Relaxed point defects in Sn3GeO5 (P21)

Each is one defect in a periodic cell, named by the atoms that it adds and removes. Nearby atoms may have rearranged, and its site needn't be the most stable one. Unless it was free, the lattice is the bulk crystal's, which may come from another functional.

One interstitial Na atom (Ge8NaO40Sn24, atomic moments summing to 0.6 μB), relaxed in r2SCAN:
73
Lattice="0.6586 0 -10.9762 0.3293 -10.0305 -5.4881 -10.4548 0 -5.4776" pbc="T T T"
O -7.896 -8.989 -20.277
Ge -7.193 -9.671 -18.8
O -5.525 -9.195 -18.401
O -2.839 -9.136 -17.569
O -8.178 -8.999 -17.461
O -8.957 -3.362 -17.251
Sn -4.461 -9.995 -16.439
Sn -1.919 -7.495 -16.205
Sn -9.53 -9.975 -16.149
Sn -7.209 -7.362 -16.124
O -0.085 -8.44 -15.742
O -5.388 -8.281 -15.664
O -5.915 -3.988 -15.192
O -2.885 -9.002 -14.911
O -8.102 -8.967 -14.809
O -8.643 -4.248 -14.471
Sn -9.291 -2.223 -14.491
O -3.298 -4.192 -14.422
O -1.519 -6.568 -14.066
O -6.81 -6.5 -13.985
Ge -1.675 -4.808 -14.007
Ge -7.015 -4.742 -13.984
Sn 0.515 -7.626 -13.841
Sn -4.822 -7.515 -13.744
Ge -2.15 -9.791 -13.485
Sn -4.568 -2.621 -13.525
Ge -7.518 -9.753 -13.316
O -7.711 -1.411 -13.296
O -0.508 -9.285 -13.052
O -5.859 -9.246 -12.912
O -1.08 -4.108 -12.473
O -6.407 -3.972 -12.487
O -3.141 -9.28 -12.079
O -8.543 -9.076 -12.013
O -3.83 -3.364 -11.657
O -9.331 -3.44 -11.513
Sn -1.958 -2.489 -11.293
Sn 0.492 -5.062 -11.099
Sn -7.476 -2.56 -11.147
Sn -4.843 -10.025 -10.961
Sn -2.172 -7.625 -10.788
Sn -4.748 -5.014 -10.78
Sn -7.661 -7.501 -10.599
O -5.767 -8.332 -10.173
O -0.265 -8.348 -10.195
O -0.975 -4.056 -9.87
O -6.402 -4.1 -9.78
O -3.128 -9.086 -9.466
O -9.051 -4.322 -8.866
O -3.635 -4.27 -8.918
O -1.833 -6.59 -8.683
Ge -1.968 -4.826 -8.589
Ge -7.39 -4.793 -8.45
O -7.166 -6.551 -8.449
Sn -5.175 -7.495 -8.288
Sn 0.137 -7.42 -8.309
Sn -10.126 -2.58 -8.202
Sn -4.54 -2.46 -8.052
O -2.555 -1.532 -8.15
Ge -2.52 -9.779 -7.945
O -8.066 -1.484 -7.846
O -0.865 -9.187 -7.548
O -1.325 -4.306 -7.038
O -6.841 -4.092 -6.918
Sn -0.704 -2.305 -6.809
O -4.246 -3.172 -6.158
Sn -7.701 -2.486 -5.813
Sn 0.153 -10.022 -5.746
Sn -5.069 -4.888 -5.48
Sn 0.23 -5.143 -5.3
Na -2.82 -2.366 -4.649
O -1.219 -4.034 -4.198
O -2.955 -1.51 -2.506

One interstitial N atom (Ge8NO40Sn24, charge -3), loosely relaxed in r2SCAN:
73
Lattice="0.6586 0 -10.9762 0.3293 -10.0305 -5.4881 -10.4548 0 -5.4776" pbc="T T T"
O -7.938 -9.069 -20.431
Ge -7.28 -9.761 -18.925
O -5.627 -9.219 -18.567
O -8.369 -9.164 -17.642
O -2.741 -9.127 -17.606
O -8.794 -3.352 -17.191
Sn -4.434 -9.97 -16.514
Sn 0.74 -9.916 -16.302
Sn -9.785 -9.98 -16.199
Sn -1.66 -7.628 -16.161
Sn -7.339 -7.465 -16.095
O -5.441 -8.257 -15.873
O -6.014 -4.166 -15.36
O -7.992 -9.215 -15
O -3.374 -9.198 -14.788
N -0.763 -9.095 -14.785
O -8.671 -4.193 -14.462
O -3.287 -4.215 -14.448
O -6.96 -6.574 -14.074
Ge -7.046 -4.819 -14.034
Ge -1.638 -4.731 -13.961
Sn -4.637 -7.683 -13.904
O -1.509 -6.472 -13.798
Sn 0.371 -7.691 -13.564
Sn -9.678 -2.476 -13.641
Sn -4.34 -2.528 -13.625
Ge -2.058 -9.673 -13.542
Ge -7.439 -9.844 -13.437
O -2.391 -1.569 -13.379
O -7.689 -1.509 -13.433
O -5.779 -9.33 -13.08
O -6.392 -4.099 -12.54
O -1.007 -3.959 -12.472
O -3.283 -8.933 -12.261
O -0.799 -9.007 -12.225
O -8.413 -9.189 -12.122
O -3.801 -3.361 -11.716
O -9.145 -3.246 -11.727
Sn -7.226 -2.506 -11.291
Sn -1.939 -2.471 -11.226
Sn -4.696 -9.972 -11.096
Sn -4.689 -5.06 -10.903
Sn 0.614 -5.013 -10.944
Sn -10.094 -4.947 -10.915
Sn -1.952 -7.672 -10.821
Sn -7.74 -7.605 -10.825
O -5.791 -8.373 -10.309
O -0.077 -8.216 -9.974
O -6.313 -4.124 -9.865
O -0.947 -4.086 -9.8
O -3.024 -9.192 -9.571
O -8.966 -4.203 -8.939
O -3.571 -4.229 -8.931
O -7.187 -6.509 -8.474
Ge -7.319 -4.749 -8.517
Sn -5.283 -7.532 -8.408
Ge -1.925 -4.76 -8.443
O -1.771 -6.494 -8.232
Sn -9.984 -2.486 -8.095
Sn -4.539 -2.459 -8.13
Ge -2.46 -9.831 -8.004
Sn 0.174 -7.479 -7.915
O -7.974 -1.583 -7.918
O -2.613 -1.42 -7.796
O -0.776 -9.469 -7.694
O -6.655 -4.023 -7.033
O -1.283 -3.911 -7.002
O -4.061 -3.295 -6.222
O -0.232 -7.894 -5.721
Sn -7.572 -2.522 -5.737
Sn -2.198 -2.409 -5.72
Sn -4.995 -5.02 -5.456
O -1.285 -4.099 -4.32

One interstitial N atom (Ge8NO40Sn24, charge -1), loosely relaxed in r2SCAN:
73
Lattice="0.6586 0 -10.9762 0.3293 -10.0305 -5.4881 -10.4548 0 -5.4776" pbc="T T T"
O -7.721 -9.122 -20.407
Ge -7.089 -9.762 -18.87
O -5.389 -9.423 -18.476
O -8.049 -8.987 -17.592
O -2.99 -8.962 -17.502
O -8.751 -3.398 -17.214
Sn -1.918 -7.646 -16.269
Sn -4.382 -5.089 -16.338
Sn -7.299 -7.541 -16.203
O 0.006 -8.439 -15.768
O -5.458 -8.415 -15.644
O -6.014 -4.15 -15.309
O -2.718 -9.188 -14.873
O -8.239 -8.953 -14.801
O -3.304 -4.277 -14.437
O -8.658 -4.22 -14.449
Ge -7.031 -4.773 -13.951
Ge -1.63 -4.728 -14.004
Sn 0.521 -7.543 -13.855
O -6.848 -6.52 -13.875
O -1.379 -6.469 -13.947
Sn -4.889 -7.515 -13.781
Sn -9.647 -2.482 -13.636
Sn -4.343 -2.516 -13.628
O -2.391 -1.594 -13.379
Ge -2.15 -9.802 -13.306
Ge -7.546 -9.712 -13.35
O -7.699 -1.503 -13.326
O -0.48 -9.258 -12.969
O -5.891 -9.211 -12.905
O -6.399 -4.004 -12.466
O -0.961 -3.98 -12.531
O -8.611 -9.036 -12.081
O -3.217 -8.998 -12.115
O -9.165 -3.383 -11.747
O -3.766 -3.339 -11.738
Sn -1.917 -2.409 -11.312
Sn -7.336 -2.433 -11.217
Sn -4.751 -9.992 -11.009
Sn -4.772 -4.996 -10.953
Sn 0.616 -5.003 -10.954
Sn -10.088 -5.022 -10.884
Sn -4.695 -0.013 -10.935
Sn -2.188 -7.429 -10.676
Sn -7.452 -7.448 -10.459
O -0.336 -8.359 -10.252
O -5.607 -8.355 -10.131
O -6.258 -4.024 -9.761
O -0.936 -4.02 -9.845
O -3.147 -8.983 -9.34
O -8.946 -4.169 -8.987
O -3.622 -4.206 -8.941
O -1.797 -6.494 -8.581
Ge -1.96 -4.742 -8.567
O -7.239 -6.504 -8.46
Ge -7.314 -4.762 -8.493
Sn 0.298 -7.698 -8.309
Sn -4.698 -7.819 -8.126
Sn -4.752 -2.582 -8.119
Sn -9.934 -2.478 -8.096
O -8.001 -1.456 -7.843
O -0.739 -9.506 -7.727
O -2.616 -1.55 -7.652
O -6.619 -3.962 -7.038
O -1.329 -4.032 -7.037
O -4.12 -3.339 -6.138
Sn -2.268 -2.65 -5.829
Sn -7.576 -2.524 -5.665
Sn 0.178 -0.08 -5.597
Sn -10.392 -0.043 -5.489
N -1.796 -0.93 -4.937
O -1.357 -3.995 -4.42
Ge -2.298 -0.251 -3.307

One interstitial N atom (Ge8NO40Sn24, charge -2, atomic moments summing to 0.8 μB), loosely relaxed in r2SCAN:
73
Lattice="0.6586 0 -10.9762 0.3293 -10.0305 -5.4881 -10.4548 0 -5.4776" pbc="T T T"
O -7.884 -9.106 -20.538
Ge -7.302 -9.783 -18.981
O -5.682 -9.21 -18.533
O -8.509 -9.183 -17.812
O -2.749 -9.138 -17.573
O -8.799 -3.321 -17.201
Sn -4.44 -9.934 -16.447
Sn -9.743 -9.97 -16.217
Sn 0.713 -9.954 -16.155
Sn -1.721 -7.631 -16.075
Sn -7.272 -7.431 -16.145
O -5.355 -8.162 -15.853
O -6.052 -4.208 -15.39
O -7.843 -9.287 -15.184
O -3.288 -9.085 -14.761
N -0.696 -9.062 -14.706
O -8.723 -4.211 -14.458
O -3.304 -4.232 -14.446
O -7.09 -6.601 -14.124
Ge -7.091 -4.839 -14.061
Ge -1.656 -4.75 -13.953
Sn -4.64 -7.642 -13.835
O -1.555 -6.49 -13.74
Sn -4.388 -2.581 -13.611
Sn -9.706 -2.479 -13.64
Ge -7.435 -9.806 -13.536
Ge -2.03 -9.621 -13.473
Sn 0.409 -7.629 -13.485
O -7.699 -1.527 -13.484
O -2.456 -1.601 -13.368
O -5.793 -9.319 -13.071
O -6.418 -4.158 -12.563
O -1.012 -3.961 -12.478
O -8.551 -8.974 -12.436
O -3.283 -8.874 -12.229
O -0.792 -8.922 -12.135
O -3.817 -3.379 -11.691
O -9.15 -3.224 -11.723
Sn -7.199 -2.533 -11.339
Sn -1.953 -2.49 -11.233
Sn -4.679 -9.973 -11.079
Sn 0.621 -4.992 -10.964
Sn -4.656 -5.085 -10.853
Sn -10.092 -4.936 -10.928
Sn -7.689 -7.566 -10.832
Sn -1.944 -7.646 -10.744
O -5.781 -8.381 -10.293
O 0.06 -8.164 -9.871
O -6.29 -4.123 -9.877
O -0.952 -4.108 -9.814
O -3.034 -9.187 -9.548
O -8.961 -4.195 -8.968
O -3.538 -4.279 -8.884
O -7.195 -6.511 -8.548
Ge -7.317 -4.743 -8.545
Sn -5.301 -7.545 -8.379
Ge -1.874 -4.785 -8.425
O -1.645 -6.515 -8.177
Sn -9.987 -2.474 -8.115
Sn -4.503 -2.47 -8.129
Ge -2.521 -9.872 -7.984
O -7.997 -1.533 -7.901
Sn 0.133 -7.726 -7.814
O -0.814 -9.585 -7.732
O -2.599 -1.363 -7.749
O -6.652 -4.018 -7.063
O -1.247 -3.9 -7.001
O -4.047 -3.271 -6.211
O -0.262 -7.941 -5.767
Sn -7.563 -2.518 -5.757
Sn -2.181 -2.409 -5.693
Sn -4.984 -5.011 -5.473
O -1.304 -4.161 -4.332

One interstitial Cu atom (CuGe8O40Sn24, charge +1), loosely relaxed in r2SCAN:
73
Lattice="0.6586 0 -10.9762 0.3293 -10.0305 -5.4881 -10.4548 0 -5.4776" pbc="T T T"
O -7.867 -9.039 -20.361
Ge -7.217 -9.767 -18.87
O -5.577 -9.238 -18.407
O -8.235 -9.142 -17.522
O -2.863 -9.095 -17.535
O -8.802 -3.296 -17.233
Sn -4.434 -5.073 -16.472
Sn -9.758 -5.005 -16.476
Sn 0.965 -9.971 -16.425
Sn -7.239 -7.526 -16.166
Sn -1.919 -7.534 -16.075
O -5.392 -8.396 -15.642
O -0.002 -8.303 -15.643
O -5.962 -4.055 -15.344
O -2.762 -9.143 -14.867
O -8.2 -9.03 -14.878
O -3.28 -4.286 -14.509
O -8.644 -4.22 -14.496
Ge -1.63 -4.828 -14.061
O -6.826 -6.508 -14.031
Ge -7 -4.746 -14.042
O -1.494 -6.594 -13.931
Sn -4.875 -7.561 -13.736
Sn 0.515 -7.54 -13.716
Sn -4.33 -2.593 -13.696
Sn -9.662 -2.498 -13.682
Ge -7.563 -9.746 -13.376
O -7.69 -1.506 -13.409
Ge -2.134 -9.803 -13.342
O -5.906 -9.268 -12.925
O -0.474 -9.296 -12.915
O -6.321 -3.971 -12.58
O -0.928 -4.017 -12.635
O -8.564 -9.077 -12.051
O -3.14 -9.089 -12.04
O -3.712 -3.371 -11.811
O -9.161 -3.304 -11.757
Sn -7.284 -2.476 -11.275
Sn -1.845 -2.514 -11.329
Sn -10.075 -5.045 -11.027
Sn -4.734 -5.018 -11.01
Sn -4.756 -0.027 -10.953
Sn -4.697 -10.008 -10.894
Sn 0.615 -9.917 -10.893
Sn -7.583 -7.512 -10.666
Sn -2.228 -7.433 -10.703
O -5.725 -8.358 -10.16
O -0.319 -8.204 -10.215
O -0.947 -4.085 -9.963
O -6.325 -4.087 -9.886
O -3.143 -8.931 -9.393
O -3.611 -4.211 -9.061
O -8.979 -4.252 -8.987
O -1.796 -6.491 -8.572
Ge -7.318 -4.767 -8.553
Ge -1.962 -4.734 -8.633
O -7.177 -6.529 -8.527
Sn -5.205 -7.526 -8.252
Sn 0.187 -7.424 -8.276
Sn -9.924 -2.578 -8.152
Sn -4.668 -2.538 -8.207
Ge -2.479 -9.635 -7.897
O -8.084 -1.491 -7.909
O -2.661 -1.544 -7.809
O -0.834 -9.11 -7.443
O -1.272 -4.029 -7.153
O -6.687 -4.012 -7.068
O -4.104 -3.421 -6.323
Sn -2.245 -2.66 -5.9
Sn -7.559 -2.48 -5.763
O -1.341 -4.33 -4.517
Cu -1.298 -1.493 -3.944
O -2.821 -1.377 -2.583

One interstitial Cu atom (CuGe8O40Sn24, charge +3), loosely relaxed in r2SCAN:
73
Lattice="0.6586 0 -10.9762 0.3293 -10.0305 -5.4881 -10.4548 0 -5.4776" pbc="T T T"
O -7.933 -9.055 -20.261
Ge -7.254 -9.859 -18.833
O -5.644 -9.286 -18.33
O -2.855 -9.24 -17.527
O -8.29 -9.409 -17.413
O -8.746 -3.292 -17.182
Sn -9.76 -5.007 -16.464
Sn 0.932 -10.027 -16.387
Sn -4.358 -5.07 -16.433
Sn -7.3 -7.628 -16.111
Sn -1.885 -7.578 -16.118
O -5.428 -8.443 -15.622
O -0.006 -8.362 -15.585
O -5.945 -4.095 -15.342
O -8.313 -9.119 -14.812
O -2.773 -9.074 -14.818
O -8.644 -4.266 -14.511
O -3.24 -4.252 -14.542
O -6.851 -6.563 -14.073
O -1.344 -6.447 -14.095
Ge -7.002 -4.802 -14.054
Ge -1.57 -4.699 -14.09
Sn -4.862 -7.588 -13.744
Sn 0.554 -7.551 -13.703
Sn -4.341 -2.628 -13.676
Sn -9.631 -2.524 -13.741
O -7.658 -1.599 -13.465
Ge -7.576 -9.755 -13.31
Ge -2.159 -9.755 -13.306
O -5.918 -9.265 -12.892
O -0.501 -9.286 -12.791
O -0.826 -3.925 -12.663
O -6.316 -4.043 -12.585
O -8.563 -9.121 -11.963
O -3.189 -9.083 -12.006
O -3.673 -3.476 -11.833
O -9.158 -3.338 -11.798
Sn -7.268 -2.535 -11.308
Sn -1.864 -2.531 -11.308
Sn -4.734 -5.1 -11.021
Sn -4.8 -0.075 -10.956
Sn -4.754 -9.99 -10.867
Sn 0.514 -9.93 -10.861
Sn -7.647 -7.533 -10.586
Sn -2.241 -7.442 -10.648
O -5.781 -8.362 -10.097
O -0.328 -8.255 -10.118
O -0.977 -4.071 -9.96
O -6.288 -4.096 -9.856
O -3.154 -8.934 -9.364
O -3.657 -4.272 -9.032
O -8.975 -4.214 -8.981
O -1.767 -6.492 -8.576
Ge -1.99 -4.744 -8.638
O -7.206 -6.523 -8.472
Ge -7.321 -4.768 -8.538
Sn -4.837 -2.629 -8.27
Sn -5.25 -7.571 -8.18
Sn 0.174 -7.453 -8.177
Sn -9.847 -2.556 -8.059
Ge -2.465 -9.711 -7.912
O -8.035 -1.507 -7.836
O -2.651 -1.502 -7.823
O -0.851 -9.142 -7.384
O -6.622 -3.96 -7.103
O -1.35 -4.039 -7.123
O -4.144 -3.317 -6.288
Sn -2.299 -2.548 -6.068
Sn -7.487 -2.488 -5.71
Sn 0.308 -4.967 -5.52
O -1.294 -3.908 -4.477
Cu -1.191 -1.625 -4.026
O -2.723 -1.446 -2.723

One interstitial Cu atom (CuGe8O40Sn24, charge -1), relaxed in r2SCAN:
73
Lattice="0.6586 0 -10.9762 0.3293 -10.0305 -5.4881 -10.4548 0 -5.4776" pbc="T T T"
O -7.752 -9.17 -20.469
Ge -7.168 -9.833 -18.92
O -5.496 -9.379 -18.506
O -2.715 -9.216 -17.675
O -8.192 -9.135 -17.617
O -8.803 -3.318 -17.238
Sn -9.756 -9.848 -16.394
Sn -4.327 -5.096 -16.344
Sn -7.135 -7.519 -16.212
O -5.289 -8.422 -15.755
O 0.011 -8.455 -15.528
O -6.05 -4.195 -15.39
O -8.084 -9.074 -14.984
O -2.818 -9.185 -14.853
O -8.676 -4.255 -14.488
O -3.327 -4.31 -14.428
O -6.816 -6.612 -14.1
Ge -7.05 -4.859 -14.047
Ge -1.671 -4.825 -13.958
Sn -4.72 -7.659 -13.84
O -1.523 -6.564 -13.756
Sn 0.403 -7.495 -13.718
Sn -9.697 -2.546 -13.651
Sn -4.422 -2.595 -13.598
Ge -7.51 -9.756 -13.435
O -7.728 -1.568 -13.407
Ge -2.144 -9.81 -13.34
O -2.635 -1.613 -13.194
O -5.832 -9.332 -13.009
O -0.514 -9.251 -12.851
O -6.463 -4.188 -12.506
O -0.98 -3.972 -12.538
O -8.546 -9.029 -12.175
O -3.159 -9.074 -12.041
O -3.851 -3.48 -11.718
O -9.19 -3.358 -11.723
Sn -7.281 -2.55 -11.285
Sn -2.031 -2.478 -11.281
Sn -10.066 -9.967 -10.992
Sn -4.816 -5.12 -10.959
Sn 0.609 -5 -11.02
Sn -4.557 -0.072 -10.96
Sn -4.706 -10.011 -10.905
Sn -2.245 -7.455 -10.657
Sn -7.566 -7.484 -10.591
O -5.71 -8.343 -10.212
O -0.271 -8.148 -10.188
O -0.934 -4.099 -9.86
O -6.328 -4.115 -9.842
O -3.302 -8.899 -9.34
O -8.978 -4.261 -8.964
O -3.631 -4.244 -8.94
O -7.198 -6.574 -8.537
O -1.785 -6.474 -8.489
Ge -7.324 -4.819 -8.522
Ge -1.965 -4.719 -8.543
Sn -4.999 -7.709 -8.262
Ge -2.21 -9.936 -8.161
Sn 0.245 -7.328 -8.245
Sn -9.922 -2.564 -8.144
Sn -4.67 -2.573 -8.104
O -8.075 -1.497 -7.921
O -2.645 -1.548 -7.693
O -0.91 -8.716 -7.128
O -6.65 -4.039 -7.067
O -1.299 -4.016 -7.043
O -4.087 -3.377 -6.18
Sn -2.221 -2.609 -5.751
Sn -2.278 -7.677 -5.677
Sn -7.546 -2.556 -5.736
Sn 0.322 -5.061 -5.471
O -1.368 -4.298 -4.405
Cu -1.121 -1.214 -3.966

One interstitial Cu atom (CuGe8O40Sn24, atomic moments summing to 0.7 μB), loosely relaxed in r2SCAN:
73
Lattice="0.6586 0 -10.9762 0.3293 -10.0305 -5.4881 -10.4548 0 -5.4776" pbc="T T T"
O -7.837 -9.05 -20.369
Ge -7.188 -9.78 -18.887
O -5.517 -9.294 -18.474
O -2.75 -9.183 -17.634
O -8.168 -9.157 -17.514
O -8.809 -3.299 -17.228
Sn -9.787 -5.002 -16.473
Sn -4.412 -5.052 -16.447
Sn -1.848 -7.63 -16.235
Sn -7.229 -7.533 -16.207
O -5.36 -8.404 -15.721
O 0.03 -8.332 -15.604
O -6.023 -4.112 -15.38
O -2.736 -9.156 -14.906
O -8.193 -9.016 -14.884
O -3.293 -4.293 -14.485
O -8.662 -4.225 -14.481
O -6.816 -6.541 -14.05
Ge -7.022 -4.78 -14.043
Ge -1.64 -4.831 -14.04
O -1.484 -6.592 -13.943
Sn -4.849 -7.577 -13.806
Sn 0.488 -7.519 -13.711
Sn -4.307 -2.559 -13.674
Sn -9.668 -2.485 -13.684
Ge -2.124 -9.792 -13.362
Ge -7.544 -9.741 -13.39
O -2.363 -1.556 -13.391
O -7.696 -1.52 -13.428
O -5.866 -9.292 -12.989
O -0.473 -9.281 -12.908
O -0.954 -4.038 -12.59
O -6.397 -4.059 -12.538
O -3.13 -9.076 -12.06
O -8.503 -9.06 -12.045
O -3.766 -3.391 -11.779
O -9.189 -3.295 -11.749
Sn -7.29 -2.491 -11.281
Sn -1.902 -2.502 -11.308
Sn -10.12 -5.026 -11.024
Sn -4.783 -5.032 -11.012
Sn -4.689 -0.038 -11.042
Sn -4.709 -9.977 -10.922
Sn 0.625 -9.918 -10.87
Sn -2.232 -7.429 -10.705
Sn -7.609 -7.474 -10.624
O -5.736 -8.317 -10.21
O -0.307 -8.176 -10.212
O -6.334 -4.078 -9.871
O -0.939 -4.09 -9.918
O -3.255 -8.86 -9.371
O -8.984 -4.235 -8.977
O -3.624 -4.212 -9.022
O -1.801 -6.481 -8.561
Ge -1.971 -4.724 -8.603
O -7.174 -6.527 -8.519
Ge -7.328 -4.77 -8.543
Sn -5.108 -7.581 -8.288
Sn 0.202 -7.369 -8.271
Sn -4.676 -2.53 -8.19
Sn -9.953 -2.567 -8.141
Ge -2.323 -9.751 -8.05
O -8.106 -1.481 -7.917
O -2.657 -1.532 -7.784
O -0.823 -8.945 -7.289
O -6.671 -3.999 -7.075
O -1.312 -4.025 -7.103
O -4.115 -3.366 -6.278
Sn -2.248 -2.609 -5.849
Sn -7.563 -2.496 -5.752
Sn 0.319 -9.954 -5.507
O -1.341 -4.273 -4.469
Cu -1.343 -1.344 -3.882

One interstitial Cu atom (CuGe8O40Sn24, charge +2, atomic moments summing to 0.9 μB), loosely relaxed in r2SCAN:
73
Lattice="0.6586 0 -10.9762 0.3293 -10.0305 -5.4881 -10.4548 0 -5.4776" pbc="T T T"
O -7.886 -9.034 -20.337
Ge -7.227 -9.793 -18.87
O -5.604 -9.239 -18.383
O -8.262 -9.221 -17.499
O -2.85 -9.166 -17.524
O -8.792 -3.289 -17.221
Sn -4.427 -5.062 -16.48
Sn -9.752 -5.006 -16.477
Sn 0.956 -9.983 -16.417
Sn -7.243 -7.553 -16.155
Sn -1.924 -7.563 -16.078
O -5.395 -8.41 -15.636
O -0.005 -8.314 -15.633
O -5.951 -4.049 -15.341
O -8.244 -9.068 -14.876
O -2.753 -9.151 -14.848
O -3.274 -4.277 -14.524
O -8.641 -4.231 -14.507
O -6.826 -6.516 -14.054
Ge -1.621 -4.79 -14.079
O -1.45 -6.55 -13.981
Ge -6.996 -4.753 -14.049
Sn -4.876 -7.567 -13.734
Sn 0.532 -7.536 -13.723
Sn -4.353 -2.618 -13.694
Sn -9.648 -2.506 -13.709
Ge -7.575 -9.749 -13.363
O -7.68 -1.53 -13.43
Ge -2.134 -9.796 -13.318
O -5.92 -9.263 -12.921
O -0.471 -9.3 -12.869
O -0.884 -3.981 -12.668
O -6.312 -3.977 -12.588
O -8.573 -9.081 -12.037
O -3.145 -9.096 -12.019
O -3.692 -3.403 -11.824
O -9.158 -3.317 -11.774
Sn -7.281 -2.486 -11.285
Sn -1.841 -2.52 -11.341
Sn -10.086 -5.027 -11.023
Sn -4.735 -5.031 -11.006
Sn -4.78 -0.051 -10.957
Sn -4.727 -9.998 -10.887
Sn 0.596 -9.887 -10.897
Sn -2.245 -7.432 -10.694
Sn -7.603 -7.506 -10.649
O -0.327 -8.219 -10.185
O -5.745 -8.348 -10.147
O -0.952 -4.076 -9.975
O -6.32 -4.07 -9.885
O -3.156 -8.923 -9.382
O -3.619 -4.212 -9.051
O -8.979 -4.232 -8.991
O -1.786 -6.484 -8.581
Ge -7.315 -4.752 -8.553
Ge -1.965 -4.73 -8.644
O -7.18 -6.512 -8.525
Sn -5.217 -7.529 -8.238
Sn 0.175 -7.426 -8.241
Sn -4.685 -2.535 -8.221
Sn -9.898 -2.573 -8.123
Ge -2.477 -9.657 -7.908
O -8.073 -1.496 -7.889
O -2.649 -1.542 -7.783
O -0.833 -9.131 -7.447
O -1.281 -4.028 -7.154
O -6.669 -3.992 -7.074
O -4.108 -3.374 -6.305
Sn -2.247 -2.644 -5.946
Sn -7.545 -2.47 -5.753
O -1.339 -4.194 -4.526
Cu -1.253 -1.459 -3.977
O -2.765 -1.4 -2.669

One interstitial Ni atom (Ge8NiO40Sn24, charge +2, atomic moments summing to 1.8 μB), relaxed in r2SCAN:
73
Lattice="0.6586 0 -10.9762 0.3293 -10.0305 -5.4881 -10.4548 0 -5.4776" pbc="T T T"
O -7.892 -9.034 -20.321
Ge -7.207 -9.801 -18.87
O -5.583 -9.249 -18.379
O -8.225 -9.237 -17.486
O -2.826 -9.162 -17.486
O -8.824 -3.287 -17.278
Sn -4.406 -5.081 -16.473
Sn -9.765 -5.004 -16.505
Sn 0.941 -9.973 -16.446
Sn -7.216 -7.541 -16.164
Sn -1.933 -7.567 -16.025
O -5.384 -8.42 -15.627
O -0.006 -8.315 -15.625
O -5.911 -4.027 -15.332
O -8.238 -9.029 -14.87
O -2.75 -9.172 -14.805
O -3.286 -4.336 -14.507
O -8.621 -4.215 -14.545
O -6.813 -6.512 -14.067
Ge -6.987 -4.753 -14.074
Ge -1.626 -4.835 -14.065
O -1.453 -6.591 -13.916
Sn -4.874 -7.599 -13.719
Sn 0.557 -7.55 -13.721
Sn -4.444 -2.711 -13.678
Sn -9.624 -2.501 -13.705
Ge -7.586 -9.763 -13.376
O -7.652 -1.539 -13.441
Ge -2.11 -9.811 -13.282
O -5.921 -9.306 -12.923
O -0.439 -9.31 -12.864
O -0.875 -3.972 -12.689
O -6.273 -3.963 -12.627
O -8.554 -9.097 -12.027
O -3.124 -9.106 -11.985
O -3.7 -3.461 -11.813
O -9.129 -3.346 -11.787
Sn -7.267 -2.501 -11.269
Sn -1.875 -2.533 -11.347
Sn -10.075 -5.079 -11.072
Sn -4.727 -10.022 -10.884
Sn 0.616 -9.888 -10.901
Sn -4.712 -5.067 -10.938
Sn -4.774 -0.064 -10.95
Sn -2.23 -7.423 -10.687
Sn -7.597 -7.525 -10.646
O -0.302 -8.185 -10.219
O -5.746 -8.377 -10.14
O -0.959 -4.065 -9.987
O -6.332 -4.088 -9.899
O -3.143 -8.9 -9.36
O -8.982 -4.272 -9.006
O -3.606 -4.209 -9.022
O -1.758 -6.476 -8.576
Ge -7.314 -4.766 -8.557
Ge -1.944 -4.724 -8.636
O -7.17 -6.525 -8.524
Sn 0.224 -7.405 -8.281
Sn -5.207 -7.538 -8.238
Sn -9.949 -2.631 -8.2
Sn -4.638 -2.525 -8.157
Ge -2.457 -9.605 -7.878
O -8.137 -1.504 -7.936
O -2.622 -1.557 -7.714
O -0.798 -9.092 -7.447
O -6.678 -3.999 -7.078
O -1.242 -4.028 -7.15
O -4.054 -3.405 -6.272
Sn -2.187 -2.697 -5.858
Sn -7.574 -2.463 -5.812
O -1.339 -4.309 -4.527
Ni -1.276 -1.321 -3.962
O -2.676 -1.342 -2.662

One interstitial Ni atom (Ge8NiO40Sn24, charge +4), loosely relaxed in r2SCAN:
73
Lattice="0.6586 0 -10.9762 0.3293 -10.0305 -5.4881 -10.4548 0 -5.4776" pbc="T T T"
O -7.966 -8.988 -20.242
Ge -7.26 -9.788 -18.816
O -5.625 -9.245 -18.326
O -8.269 -9.291 -17.416
O -2.779 -9.23 -17.432
O -8.707 -3.147 -17.157
Sn -4.413 -5.074 -16.467
Sn -9.638 -4.925 -16.419
Sn 0.91 -10.006 -16.301
Sn -7.295 -7.588 -16.151
Sn -1.934 -7.534 -16.01
O -5.424 -8.404 -15.614
O -0.062 -8.317 -15.536
O -6.022 -3.856 -15.476
O -8.253 -9.048 -14.761
O -2.878 -9.066 -14.674
O -3.284 -4.18 -14.573
O -8.656 -4.201 -14.498
O -6.695 -6.394 -14.144
O -1.408 -6.383 -14.063
Ge -6.977 -4.653 -14.113
Ge -1.609 -4.632 -14.113
Sn -4.814 -7.546 -13.775
Sn -9.644 -2.461 -13.659
Sn 0.494 -7.507 -13.648
Sn -4.361 -2.546 -13.645
O -7.66 -1.525 -13.484
Ge -2.159 -9.932 -13.313
Ge -7.564 -9.805 -13.333
O -5.871 -9.327 -12.909
O -0.59 -9.262 -12.805
O -6.223 -3.908 -12.673
O -0.819 -3.864 -12.703
O -8.444 -9.294 -11.872
O -3.197 -9.679 -11.807
O -9.095 -3.376 -11.791
O -3.657 -3.427 -11.831
Sn -7.264 -2.486 -11.291
Sn -1.826 -2.538 -11.311
Sn -4.737 -5.066 -11.071
Sn -4.832 -0.051 -10.958
Sn 0.485 -10.019 -10.933
Sn -7.668 -7.565 -10.619
Sn -2.11 -7.41 -10.606
O -0.231 -8.238 -10.158
O -5.823 -8.554 -10.119
O -0.938 -3.982 -9.981
O -6.33 -4.098 -9.948
O -2.978 -8.926 -9.309
O -3.592 -4.286 -9.116
O -9.026 -4.282 -8.968
O -1.654 -6.447 -8.684
O -7.127 -6.559 -8.584
Ge -7.351 -4.807 -8.647
Ge -1.925 -4.699 -8.648
Sn -5.215 -7.616 -8.255
Sn -4.623 -2.616 -8.346
Sn 0.325 -7.503 -8.235
Sn -10.037 -2.532 -8.186
O -2.545 -1.681 -7.942
Ge -2.353 -9.671 -7.775
O -7.921 -1.564 -7.836
O -0.718 -9.161 -7.322
O -6.652 -4.103 -7.153
O -1.311 -4.044 -7.108
O -4.128 -3.47 -6.41
Sn -7.431 -2.584 -6.031
Sn -2.329 -2.656 -5.926
Sn -5.52 -0.146 -5.62
Sn 0.328 -4.997 -5.528
Ni -3.029 -0.581 -4.741
O -1.308 -3.905 -4.507
O -2.803 -1.292 -3.007
